Relaxed surfaces of Ti2CN (P4/mmm)

Miller indices refer to the conventional cell with roughly a = 3.0 Å, c = 4.3 Å. A slab's termination, or an adsorbate's site, needn't be the most stable one. Unless it was free, the lattice is the bulk crystal's, which may come from another functional.

A (110) slab with H added as an adsorbate (C8HN8Ti16), relaxed in RPBE with the first 16 atoms held:
33
Lattice="4.313 4.3139 0 -4.313 4.3139 0 0 0 21.1708" pbc="T T F"
C -2.156 4.314 6.03
C 2.156 4.314 6.03
N 0 2.157 6.119
N 0 6.471 6.119
Ti 0 0 6.226
Ti -2.156 2.157 6.192
Ti 2.156 2.157 6.192
Ti 0 4.314 6.226
N 0 0 8.224
C -2.156 2.157 8.23
C 2.156 2.157 8.23
N 0 4.314 8.224
Ti 0 2.157 8.294
Ti -2.156 4.314 8.286
Ti 2.156 4.314 8.286
Ti 0 6.471 8.294
Ti 0.001 0 10.374
Ti -2.157 2.157 10.374
N -0.001 2.157 10.442
Ti 2.157 2.157 10.366
C -2.157 4.31 10.442
Ti -0.001 4.315 10.374
C 2.156 4.318 10.441
N 0.002 6.471 10.442
Ti 0.046 2.158 12.422
Ti -0.045 6.473 12.422
Ti 2.156 4.279 12.458
Ti -2.156 4.35 12.46
N 0 0.003 12.553
N 0 4.317 12.553
C 2.157 2.158 12.662
C -2.156 2.159 12.768
H 2.159 6.417 13.893

A (110) slab with S added as an adsorbate (C8N8STi16), relaxed in RPBE with the first 16 atoms held:
33
Lattice="4.313 4.3139 0 -4.313 4.3139 0 0 0 21.1708" pbc="T T F"
C -2.156 4.314 6.03
C 2.156 4.314 6.03
N 0 2.157 6.119
N 0 6.471 6.119
Ti 0 0 6.226
Ti -2.156 2.157 6.192
Ti 2.156 2.157 6.192
Ti 0 4.314 6.226
N 0 0 8.224
C -2.156 2.157 8.23
C 2.156 2.157 8.23
N 0 4.314 8.224
Ti 0 2.157 8.294
Ti -2.156 4.314 8.286
Ti 2.156 4.314 8.286
Ti 0 6.471 8.294
Ti 0 0.006 10.384
Ti -2.143 2.148 10.432
Ti 2.151 2.161 10.363
C -2.155 4.316 10.44
Ti 0.007 4.303 10.38
C 2.157 4.313 10.447
N 0 6.469 10.441
N -0.005 2.157 10.455
Ti -0.061 6.472 12.421
Ti 0.039 2.16 12.5
N -0.009 4.327 12.543
Ti 2.159 4.29 12.515
Ti -2.159 4.354 12.466
N 0.011 8.609 12.52
C 2.146 2.164 12.649
C 2.134 6.486 12.562
S -1.82 1.918 14.298

A (110) slab with S added as an adsorbate (C8N8STi16), relaxed in RPBE with the first 16 atoms held:
33
Lattice="4.313 4.3139 0 -4.313 4.3139 0 0 0 21.1708" pbc="T T F"
C -2.156 4.314 6.03
C 2.156 4.314 6.03
N 0 2.157 6.119
N 0 6.471 6.119
Ti 0 0 6.226
Ti -2.156 2.157 6.192
Ti 2.156 2.157 6.192
Ti 0 4.314 6.226
N 0 0 8.224
C -2.156 2.157 8.23
C 2.156 2.157 8.23
N 0 4.314 8.224
Ti 0 2.157 8.294
Ti -2.156 4.314 8.286
Ti 2.156 4.314 8.286
Ti 0 6.471 8.294
Ti -0.004 0.008 10.382
Ti -2.151 2.157 10.363
Ti 2.143 2.157 10.433
C -2.158 4.312 10.445
Ti -0.004 4.306 10.382
C 2.155 4.316 10.445
N 0 6.471 10.441
N 0.004 2.157 10.455
Ti 0.063 6.471 12.421
Ti -0.042 2.157 12.498
Ti -2.157 4.286 12.492
N 0 4.329 12.534
Ti 2.156 4.342 12.492
C -2.134 6.471 12.543
N 0 8.613 12.534
C -2.147 2.157 12.647
S 1.828 2.157 14.295

A (110) slab with S added as an adsorbate (C8N8STi16), relaxed in RPBE with the first 16 atoms held:
33
Lattice="4.313 4.3139 0 -4.313 4.3139 0 0 0 21.1708" pbc="T T F"
C -2.156 4.314 6.03
C 2.156 4.314 6.03
N 0 2.157 6.119
N 0 6.471 6.119
Ti 0 0 6.226
Ti -2.156 2.157 6.192
Ti 2.156 2.157 6.192
Ti 0 4.314 6.226
N 0 0 8.224
C -2.156 2.157 8.23
C 2.156 2.157 8.23
N 0 4.314 8.224
Ti 0 2.157 8.294
Ti -2.156 4.314 8.286
Ti 2.156 4.314 8.286
Ti 0 6.471 8.294
Ti 0 0 10.382
Ti -2.156 2.157 10.362
Ti 2.156 2.157 10.433
C -2.156 4.311 10.447
Ti 0 4.314 10.382
C 2.156 4.317 10.447
N 0.001 2.157 10.454
N -0.001 6.471 10.454
N 0 0 12.542
Ti -0.045 2.157 12.463
C 2.156 2.157 12.51
Ti -2.156 4.282 12.491
N 0 4.314 12.542
Ti 2.156 4.346 12.491
Ti 0.045 6.471 12.463
C -2.156 2.157 12.648
S 2.156 2.157 14.289
